Relaxed surfaces of Rh2GeSb (P21/c)

Miller indices refer to the conventional cell with roughly a = 7.2 Å, b = 5.8 Å, c = 7.3 Å, beta = 119.4°. A slab's termination, or an adsorbate's site, needn't be the most stable one. Unless it was free, the lattice is the bulk crystal's, which may come from another functional.

A (100) slab (8 Ge, 16 Rh and 8 Sb atoms), relaxed in RPBE:
32
Lattice="5.7981 0 0 0 7.5034 0 0 0 26.1916" pbc="T T F"
Sb 4.705 1.194 7.262
Sb 3.992 4.945 7.262
Rh 0.032 3.387 8.459
Rh 2.867 7.139 8.459
Rh 2.96 2.779 8.635
Rh 5.737 6.53 8.635
Ge 1.107 1.212 9.184
Ge 1.792 4.964 9.184
Ge 4.628 2.777 10.462
Ge 4.069 6.529 10.462
Rh 2.885 1.14 11.216
Rh 0.014 4.892 11.216
Rh 5.768 0.681 11.425
Rh 2.929 4.433 11.425
Sb 1.195 2.781 12.58
Sb 1.704 6.533 12.58
Sb 4.094 0.971 13.612
Sb 4.603 4.722 13.612
Rh 2.869 3.071 14.766
Rh 0.03 6.823 14.766
Rh 5.784 2.611 14.975
Rh 2.913 6.363 14.975
Ge 1.729 0.975 15.729
Ge 1.17 4.727 15.729
Ge 4.006 2.539 17.008
Ge 4.691 6.291 17.008
Rh 0.061 0.973 17.557
Rh 2.838 4.725 17.557
Rh 2.931 0.365 17.733
Rh 5.766 4.117 17.733
Sb 1.806 2.558 18.929
Sb 1.093 6.31 18.929

A (100) slab with H added as an adsorbate (8 Ge, 1 H, 16 Rh and 8 Sb atoms), relaxed in RPBE with the first 22 atoms held:
33
Lattice="5.7981 0 0 0 7.5034 0 0 0 26.1916" pbc="T T F"
Sb 4.705 1.194 6.012
Sb 3.992 4.945 6.012
Rh 0.032 3.387 7.209
Rh 2.867 7.139 7.209
Rh 2.96 2.779 7.385
Rh 5.737 6.53 7.385
Ge 1.107 1.212 7.934
Ge 1.792 4.964 7.934
Ge 4.628 2.777 9.212
Ge 4.069 6.529 9.212
Rh 2.885 1.14 9.966
Rh 0.014 4.892 9.966
Rh 5.768 0.681 10.175
Rh 2.929 4.433 10.175
Sb 1.195 2.781 11.33
Sb 1.704 6.533 11.33
Sb 4.094 0.971 12.362
Sb 4.603 4.722 12.362
Rh 2.869 3.071 13.516
Rh 0.03 6.823 13.516
Rh 5.784 2.611 13.725
Rh 2.913 6.363 13.725
Ge 1.74 0.971 14.486
Ge 1.174 4.724 14.474
Ge 3.995 2.571 15.724
Ge 4.673 6.268 15.718
Rh 0.001 0.944 16.338
Rh 2.83 4.723 16.305
Rh 5.763 4.126 16.479
Rh 2.94 0.375 16.567
H 4.478 0.719 17.483
Sb 1.781 2.576 17.707
Sb 1.109 6.266 17.724

A (100) slab with H added as an adsorbate (8 Ge, 1 H, 16 Rh and 8 Sb atoms), relaxed in RPBE with the first 22 atoms held:
33
Lattice="5.7981 0 0 0 7.5034 0 0 0 26.1916" pbc="T T F"
Sb 4.705 1.194 6.012
Sb 3.992 4.945 6.012
Rh 0.032 3.387 7.209
Rh 2.867 7.139 7.209
Rh 2.96 2.779 7.385
Rh 5.737 6.53 7.385
Ge 1.107 1.212 7.934
Ge 1.792 4.964 7.934
Ge 4.628 2.777 9.212
Ge 4.069 6.529 9.212
Rh 2.885 1.14 9.966
Rh 0.014 4.892 9.966
Rh 5.768 0.681 10.175
Rh 2.929 4.433 10.175
Sb 1.195 2.781 11.33
Sb 1.704 6.533 11.33
Sb 4.094 0.971 12.362
Sb 4.603 4.722 12.362
Rh 2.869 3.071 13.516
Rh 0.03 6.823 13.516
Rh 5.784 2.611 13.725
Rh 2.913 6.363 13.725
Ge 1.729 0.975 14.463
Ge 1.149 4.72 14.474
Ge 4.034 2.548 15.732
Ge 4.722 6.324 15.745
Rh 0.069 0.988 16.285
Rh 2.947 4.719 16.334
Rh 2.941 0.386 16.466
Rh 0.011 4.136 16.524
Sb 1.794 2.513 17.713
Sb 1.108 6.344 17.694
H 3.546 4.663 17.814

A (100) slab with CH3 added as an adsorbate (1 C, 8 Ge, 3 H, 16 Rh and 8 Sb atoms), relaxed in RPBE with the first 22 atoms held:
36
Lattice="5.7981 0 0 0 7.5034 0 0 0 26.1916" pbc="T T F"
Sb 4.705 1.194 6.012
Sb 3.992 4.945 6.012
Rh 0.032 3.387 7.209
Rh 2.867 7.139 7.209
Rh 2.96 2.779 7.385
Rh 5.737 6.53 7.385
Ge 1.107 1.212 7.934
Ge 1.792 4.964 7.934
Ge 4.628 2.777 9.212
Ge 4.069 6.529 9.212
Rh 2.885 1.14 9.966
Rh 0.014 4.892 9.966
Rh 5.768 0.681 10.175
Rh 2.929 4.433 10.175
Sb 1.195 2.781 11.33
Sb 1.704 6.533 11.33
Sb 4.094 0.971 12.362
Sb 4.603 4.722 12.362
Rh 2.869 3.071 13.516
Rh 0.03 6.823 13.516
Rh 5.784 2.611 13.725
Rh 2.913 6.363 13.725
Ge 1.72 0.973 14.493
Ge 1.172 4.715 14.474
Ge 4.656 6.329 15.737
Ge 4.007 2.574 15.757
Rh 0.059 1.017 16.333
Rh 2.847 4.734 16.311
Rh 2.949 0.429 16.517
Rh 5.768 4.154 16.503
Sb 1.103 6.346 17.585
Sb 1.812 2.6 17.725
C 0.914 6.329 19.777
H 5.648 6.333 20.035
H 1.398 5.421 20.152
H 1.408 7.226 20.166

A (100) slab with CH3 added as an adsorbate (1 C, 8 Ge, 3 H, 16 Rh and 8 Sb atoms), relaxed in RPBE with the first 22 atoms held:
36
Lattice="5.7981 0 0 0 7.5034 0 0 0 26.1916" pbc="T T F"
Sb 4.705 1.194 6.012
Sb 3.992 4.945 6.012
Rh 0.032 3.387 7.209
Rh 2.867 7.139 7.209
Rh 2.96 2.779 7.385
Rh 5.737 6.53 7.385
Ge 1.107 1.212 7.934
Ge 1.792 4.964 7.934
Ge 4.628 2.777 9.212
Ge 4.069 6.529 9.212
Rh 2.885 1.14 9.966
Rh 0.014 4.892 9.966
Rh 5.768 0.681 10.175
Rh 2.929 4.433 10.175
Sb 1.195 2.781 11.33
Sb 1.704 6.533 11.33
Sb 4.094 0.971 12.362
Sb 4.603 4.722 12.362
Rh 2.869 3.071 13.516
Rh 0.03 6.823 13.516
Rh 5.784 2.611 13.725
Rh 2.913 6.363 13.725
Ge 1.181 4.731 14.437
Ge 1.714 0.966 14.514
Ge 4.002 2.543 15.729
Ge 4.703 6.323 15.743
Rh 2.88 4.732 16.233
Rh 5.783 4.12 16.434
Rh 2.889 0.376 16.516
Rh 5.752 0.975 16.495
Sb 1.852 2.636 17.672
Sb 1.173 6.194 17.69
C 5.084 1.006 18.59
H 4.351 0.212 18.795
H 4.625 1.979 18.794
H 0.135 0.865 19.274
